Relaxed structures from a DFT study of the Σ75 (7-51)[11-2] symmetric tilt grain boundary in diamond-cubic Si

They can include metastable forms and reference structures, such as a clean host or a free molecule. Learned potentials proposed many of the starting structures, and made any amorphous part.

One form of the boundary (Si96), relaxed in r2SCAN:
96
Lattice="6.6678 0 0 -3.3339 9.6241 0 0 0 30.2596" pbc="T T T"
Si -2.193 7.868 0.327
Si 0.039 8.604 0.472
Si 3.366 1.327 0.757
Si 5.575 2.14 0.923
Si -1.079 4.428 1.469
Si 1.16 5.148 1.644
Si 1.154 7.438 2.196
Si 3.361 8.253 2.364
Si 0.02 0.977 2.652
Si 2.249 1.722 2.791
Si 2.268 4.011 3.383
Si 4.483 4.81 3.517
Si -2.201 7.088 4.101
Si 0.042 7.812 4.248
Si 3.375 0.531 4.465
Si 5.562 1.374 4.677
Si -1.069 3.679 5.249
Si 1.164 4.399 5.445
Si 1.131 6.68 6.052
Si 3.357 7.481 6.163
Si 0.009 0.203 6.363
Si 2.25 0.925 6.449
Si 2.356 3.195 7.083
Si 4.5 4.119 7.302
Si 4.403 6.384 8.012
Si -0.001 7.043 8.149
Si -0.049 9.388 8.18
Si 5.449 0.593 8.303
Si 5.637 2.836 8.87
Si 1.345 2.872 9.151
Si 2.054 0.723 9.902
Si 3.323 7.003 10.119
Si 3.294 9.337 10.085
Si 1.03 6.438 10.268
Si 1.032 4.197 11.025
Si -1.097 3.217 11.193
Si 5.55 0.938 11.778
Si 3.277 0.311 11.856
Si -0.038 7.577 12.071
Si -2.238 6.701 12.215
Si 4.399 4.426 12.825
Si 2.184 3.731 13.022
Si 2.167 1.429 13.579
Si -0.015 0.566 13.777
Si 3.323 7.851 14.001
Si 1.069 7.156 14.136
Si 1.058 4.873 14.729
Si -1.14 4.044 14.87
Si 5.527 1.756 15.457
Si 3.295 1.02 15.601
Si -0.032 8.297 15.887
Si -2.241 7.484 16.053
Si 4.413 5.196 16.599
Si 2.174 4.476 16.773
Si 2.18 2.186 17.326
Si -0.027 1.371 17.494
Si 3.314 8.647 17.781
Si 1.085 7.902 17.921
Si 1.066 5.613 18.513
Si -1.149 4.814 18.647
Si 5.535 2.536 19.231
Si 3.292 1.812 19.378
Si -0.041 9.093 19.595
Si -2.228 8.25 19.807
Si 4.403 5.946 20.379
Si 2.17 5.225 20.575
Si 2.203 2.944 21.181
Si -0.023 2.143 21.293
Si 3.325 9.421 21.493
Si 1.084 8.7 21.579
Si 0.978 6.429 22.213
Si -1.166 5.505 22.432
Si -1.069 3.24 23.142
Si 3.383 0.236 23.31
Si 3.334 2.581 23.279
Si -2.115 9.031 23.433
Si -2.303 6.788 24
Si 1.989 6.753 24.281
Si 1.28 8.902 25.032
Si 0.04 0.287 25.215
Si 0.011 2.621 25.249
Si 2.304 3.186 25.398
Si 2.302 5.427 26.155
Si 4.431 6.407 26.323
Si -2.216 8.686 26.908
Si 0.057 9.313 26.986
Si 3.372 2.047 27.201
Si 5.572 2.924 27.345
Si -1.065 5.198 27.954
Si 1.149 5.893 28.152
Si 1.167 8.195 28.709
Si 3.349 9.058 28.907
Si 0.011 1.774 29.131
Si 2.265 2.469 29.266
Si 2.276 4.751 29.859
Si 4.474 5.58 30

One form of the boundary (Si192), relaxed in r2SCAN:
192
Lattice="13.3356 0 0 -3.3339 9.6241 0 0 0 30.2684" pbc="T T T"
Si 0.558 9.053 0.521
Si 7.219 9.056 0.511
Si 6.118 0.2 0.683
Si 12.78 0.184 0.658
Si -0.559 2.463 1.228
Si 6.116 2.486 1.242
Si 1.677 3.202 1.402
Si 8.331 3.287 1.381
Si 1.677 5.549 1.593
Si 8.326 5.63 1.69
Si 3.865 6.387 1.821
Si 10.556 6.371 1.822
Si -2.77 8.667 2.387
Si 3.898 8.683 2.417
Si -0.552 9.406 2.581
Si 6.114 9.491 2.56
Si 2.785 2.059 3.185
Si 9.411 2.154 3.151
Si 11.675 2.839 3.289
Si 5 2.873 3.293
Si -1.671 5.174 3.507
Si 4.995 5.223 3.502
Si 0.585 5.892 3.604
Si 7.165 6.097 3.681
Si 0.617 8.166 4.213
Si 7.267 8.397 4.286
Si 2.734 9.088 4.443
Si 9.508 9.086 4.459
Si -0.544 1.732 5.11
Si 6.039 1.731 5.108
Si 8.238 2.604 5.2
Si 1.716 2.4 5.295
Si 1.718 4.769 5.328
Si 8.17 4.944 5.413
Si 10.42 5.519 5.451
Si 3.906 5.641 5.496
Si 10.639 7.746 6.023
Si 3.93 7.94 6.063
Si 6.052 8.969 6.231
Si -0.325 7.723 6.291
Si 9.364 1.6 7.025
Si 0.372 5.552 7.035
Si 4.986 2.184 7.24
Si 11.654 2.184 7.187
Si 11.62 4.52 7.173
Si 4.953 4.52 7.253
Si 2.696 1.6 7.402
Si 7.04 5.552 7.391
Si 6.343 7.723 8.135
Si -0.616 8.969 8.196
Si 3.971 7.746 8.404
Si -2.738 7.94 8.363
Si 10.574 5.641 8.931
Si 1.502 4.944 9.014
Si 3.752 5.519 8.976
Si 8.384 2.4 9.131
Si 8.386 4.769 9.098
Si 1.57 2.604 9.227
Si 6.124 1.732 9.317
Si 12.706 1.731 9.319
Si 2.841 9.086 9.967
Si 9.402 9.088 9.983
Si 0.599 8.397 10.14
Si 7.285 8.166 10.213
Si 0.497 6.097 10.745
Si 7.253 5.892 10.822
Si -1.672 5.223 10.925
Si 4.997 5.174 10.919
Si 5.007 2.839 11.138
Si 11.668 2.873 11.133
Si 9.453 2.059 11.241
Si 2.743 2.154 11.276
Si 6.116 9.406 11.845
Si -0.554 9.491 11.866
Si -2.77 8.683 12.009
Si 3.898 8.667 12.039
Si 3.888 6.371 12.604
Si 10.533 6.387 12.606
Si 1.658 5.63 12.736
Si 8.344 5.549 12.833
Si 8.345 3.202 13.025
Si 1.664 3.287 13.046
Si -0.552 2.486 13.184
Si 6.109 2.463 13.198
Si 12.786 0.2 13.744
Si 6.113 0.184 13.768
Si 0.552 9.056 13.915
Si 7.226 9.053 13.905
Si 0.552 6.759 14.473
Si 7.213 6.773 14.495
Si -1.671 5.99 14.628
Si 4.998 5.982 14.643
Si 5.005 3.634 14.932
Si 11.672 3.643 14.918
Si 2.782 2.865 15.087
Si 9.457 2.851 15.066
Si 2.782 0.568 15.645
Si 9.443 0.571 15.655
Si -2.779 9.441 15.792
Si 3.884 9.424 15.817
Si 3.886 7.138 16.376
Si 10.56 7.161 16.362
Si 1.67 6.337 16.515
Si 8.324 6.422 16.536
Si 8.325 4.075 16.728
Si 1.676 3.994 16.824
Si 6.137 3.237 16.955
Si -0.554 3.253 16.956
Si 12.772 0.957 17.521
Si 6.104 0.942 17.551
Si 3.888 0.133 17.694
Si 10.554 0.219 17.715
Si 0.591 7.47 18.285
Si 7.217 7.565 18.319
Si -1.674 6.786 18.423
Si 5.002 6.751 18.427
Si 5.006 4.401 18.636
Si 11.673 4.45 18.641
Si 9.416 3.733 18.738
Si 2.837 3.527 18.815
Si 9.384 1.458 19.347
Si 2.735 1.228 19.42
Si 0.493 0.538 19.593
Si 7.267 0.536 19.578
Si 3.963 7.893 20.242
Si 10.545 7.892 20.244
Si 1.764 7.02 20.334
Si 8.286 7.225 20.43
Si 1.832 4.68 20.547
Si 8.283 4.855 20.463
Si 6.096 3.984 20.63
Si -0.418 4.105 20.585
Si 6.072 1.684 21.197
Si -0.637 1.878 21.157
Si 3.95 0.655 21.365
Si 10.326 1.901 21.425
Si 9.629 4.072 22.169
Si 0.638 8.024 22.159
Si -1.619 5.105 22.307
Si -1.652 7.44 22.321
Si 5.049 5.105 22.387
Si 5.016 7.44 22.374
Si 2.961 4.072 22.525
Si 7.305 8.024 22.536
Si 10.617 0.655 23.33
Si 3.658 1.901 23.269
Si 12.74 1.684 23.498
Si 6.031 1.878 23.538
Si -0.572 3.984 24.065
Si 6.25 4.105 24.11
Si 8.5 4.68 24.148
Si 1.616 4.855 24.232
Si 1.618 7.225 24.265
Si 8.431 7.02 24.361
Si -2.705 7.893 24.453
Si 3.877 7.892 24.451
Si 0.599 0.536 25.117
Si 7.161 0.538 25.101
Si 9.402 1.228 25.274
Si 2.717 1.458 25.348
Si 9.504 3.527 25.88
Si 2.749 3.733 25.956
Si 11.674 4.401 26.059
Si 5.005 4.45 26.053
Si -1.666 6.751 26.268
Si 4.994 6.786 26.272
Si 7.259 7.47 26.41
Si 0.549 7.565 26.376
Si 10.556 0.133 27
Si 3.886 0.219 26.979
Si 12.772 0.942 27.144
Si 6.104 0.957 27.174
Si -0.531 3.237 27.74
Si 6.114 3.253 27.738
Si 8.344 3.994 27.871
Si 1.657 4.075 27.967
Si 8.338 6.337 28.18
Si 1.657 6.422 28.159
Si 10.554 7.138 28.318
Si 3.893 7.161 28.332
Si -2.784 9.424 28.878
Si 3.889 9.441 28.902
Si 2.776 0.571 29.039
Si 9.45 0.568 29.05
Si 2.789 2.851 29.629
Si 9.45 2.865 29.607
Si 5.004 3.643 29.777
Si 11.673 3.634 29.762
Si -1.67 5.982 30.052
Si 4.997 5.99 30.066
Si 0.545 6.773 30.2
Si 7.219 6.759 30.222

The cleaved cell (Si96, net moment 1 μB), relaxed in r2SCAN:
96
Lattice="6.6678 0 0 -3.3339 9.6241 0 0 0 43.2596" pbc="T T F"
Si 5.794 0.247 6.945
Si 0.21 6.759 7.365
Si -0.426 2.441 7.563
Si 0.401 9.085 7.72
Si 4.382 3.765 8.2
Si -1.828 6.063 8.251
Si 1.922 2.888 8.377
Si 2.186 0.639 8.994
Si 3.299 9.441 9.115
Si 1.002 6.376 9.609
Si 3.266 7.138 9.571
Si 1.013 4.078 10.188
Si 5.435 3.285 10.342
Si 5.516 0.976 10.856
Si 3.293 0.23 11.045
Si -0.052 7.522 11.396
Si -2.275 6.759 11.614
Si 4.357 4.455 12.095
Si 2.135 3.694 12.239
Si 2.158 1.394 12.764
Si -0.061 0.617 12.916
Si 3.269 7.918 13.328
Si 1.047 7.15 13.448
Si 1.032 4.851 13.97
Si -1.185 4.063 14.133
Si 5.499 1.767 14.658
Si 3.271 1.01 14.813
Si -0.063 8.301 15.173
Si -2.278 7.527 15.354
Si 4.369 5.224 15.856
Si 2.14 4.473 16.021
Si 2.156 2.181 16.551
Si -0.06 1.383 16.713
Si 3.277 8.672 17.072
Si 1.054 7.912 17.199
Si 1.031 5.617 17.762
Si -1.189 4.833 17.902
Si 5.503 2.549 18.462
Si 3.26 1.818 18.615
Si -0.075 9.104 18.864
Si -2.261 8.268 19.086
Si 4.366 5.959 19.64
Si 2.134 5.234 19.827
Si 2.171 2.954 20.427
Si -0.058 2.158 20.536
Si 1.05 8.714 20.843
Si 3.289 9.439 20.764
Si 0.943 6.44 21.468
Si -1.203 5.519 21.693
Si -1.102 3.252 22.396
Si 3.3 2.596 22.533
Si 3.348 0.252 22.568
Si -2.148 9.046 22.699
Si -2.338 6.801 23.263
Si 1.954 6.766 23.536
Si 1.247 8.917 24.283
Si 0.004 0.303 24.475
Si -0.023 2.635 24.514
Si 2.271 3.201 24.66
Si 2.257 5.443 25.412
Si 4.388 6.419 25.59
Si -2.25 8.703 26.164
Si 0.022 9.331 26.23
Si 3.34 2.062 26.47
Si 5.542 2.933 26.621
Si -1.111 5.208 27.224
Si 1.103 5.908 27.408
Si 1.134 8.216 27.944
Si 3.311 9.077 28.159
Si -0.019 1.789 28.423
Si 2.238 2.483 28.545
Si 2.222 4.766 29.118
Si 4.425 5.579 29.273
Si -2.216 7.875 29.816
Si 0.005 8.636 29.953
Si 3.348 1.349 30.306
Si 5.561 2.148 30.498
Si -1.148 4.442 31.03
Si 1.096 5.167 31.158
Si 1.132 7.467 31.645
Si 3.332 8.273 31.841
Si 0.021 0.974 32.238
Si 2.249 1.74 32.365
Si 2.146 4.039 32.932
Si 4.401 4.783 33.099
Si -2.197 7.09 33.568
Si 0.013 7.845 33.671
Si 3.424 0.52 34.044
Si 5.619 1.312 34.309
Si 5.332 3.58 34.912
Si 1.136 4.347 35.086
Si 3.163 8.015 35.248
Si 1.208 6.746 35.348
Si 2.095 1.429 35.692
Si -0.008 0.468 36.312
Si 3.049 3.414 36.314

The cleaved cell (Si96, net moment 2 μB), relaxed in r2SCAN:
96
Lattice="6.6678 0 0 -3.3339 9.6241 0 0 0 43.2596" pbc="T T F"
Si 3.297 0.503 6.794
Si -0.307 3.455 6.781
Si 5.399 1.474 7.407
Si -2.154 6.778 7.756
Si -0.199 8.05 7.855
Si 4.441 4.377 8.018
Si 1.966 3.613 8.188
Si 2.254 1.346 8.798
Si 0.057 0.559 9.055
Si 3.316 7.883 9.428
Si 1.108 7.12 9.533
Si 1.034 4.812 10.003
Si -1.222 4.075 10.174
Si 5.553 1.775 10.741
Si 3.328 1.004 10.868
Si -0.028 8.302 11.261
Si -2.234 7.508 11.453
Si 4.389 5.211 11.94
Si 2.15 4.471 12.072
Si 2.203 2.177 12.61
Si -0.014 1.389 12.8
Si 3.311 8.673 13.151
Si 1.095 7.897 13.284
Si 1.056 5.6 13.834
Si -1.164 4.822 13.983
Si 5.542 2.543 14.548
Si 3.298 1.815 14.683
Si -0.044 9.1 14.938
Si -2.227 8.263 15.165
Si 4.395 5.953 15.717
Si 2.163 5.224 15.899
Si 2.208 2.944 16.501
Si -0.02 2.15 16.619
Si 3.323 9.432 16.842
Si 1.084 8.705 16.918
Si 0.974 6.43 17.542
Si -1.171 5.511 17.768
Si -1.068 3.245 18.475
Si 3.382 0.242 18.645
Si 3.335 2.586 18.609
Si -2.114 9.037 18.775
Si -2.305 6.793 19.337
Si 1.986 6.754 19.612
Si 1.281 8.906 20.36
Si 0.038 0.293 20.551
Si 0.011 2.625 20.591
Si 2.305 3.188 20.738
Si 2.299 5.431 21.489
Si 4.428 6.411 21.659
Si -2.216 8.693 22.238
Si 0.056 9.318 22.31
Si 3.371 2.05 22.551
Si 5.573 2.923 22.697
Si -1.067 5.2 23.289
Si 1.147 5.894 23.487
Si 1.168 8.201 24.025
Si 3.346 9.065 24.231
Si 0.009 1.775 24.498
Si 2.267 2.467 24.628
Si 2.272 4.754 25.199
Si 4.472 5.579 25.333
Si -2.19 7.871 25.896
Si 0.037 8.614 26.036
Si 3.366 1.325 26.392
Si 5.579 2.136 26.568
Si -1.084 4.435 27.07
Si 1.155 5.152 27.244
Si 1.152 7.454 27.745
Si 3.359 8.256 27.919
Si 0.027 0.958 28.306
Si 2.257 1.714 28.445
Si 2.266 4.011 28.986
Si 4.478 4.815 29.118
Si -2.206 7.115 29.652
Si 0.031 7.842 29.772
Si 3.369 0.536 30.159
Si 5.582 1.337 30.359
Si -1.062 3.648 30.819
Si 1.162 4.395 31.045
Si 1.134 6.712 31.521
Si 3.338 7.525 31.696
Si -0.004 0.227 32.157
Si 2.263 0.891 32.195
Si 2.317 3.189 32.73
Si 4.52 4.026 32.857
Si 4.446 6.312 33.393
Si 0.015 7.056 33.575
Si -0.049 9.404 34.014
Si 5.428 0.688 34.205
Si -1.011 2.999 34.619
Si 1.367 2.91 34.86
Si 1.13 5.681 35.183
Si -3.02 9.07 35.348
Si 3.28 6.729 35.403
Si 2.131 0.757 35.843
Si 0.053 4.074 36.479
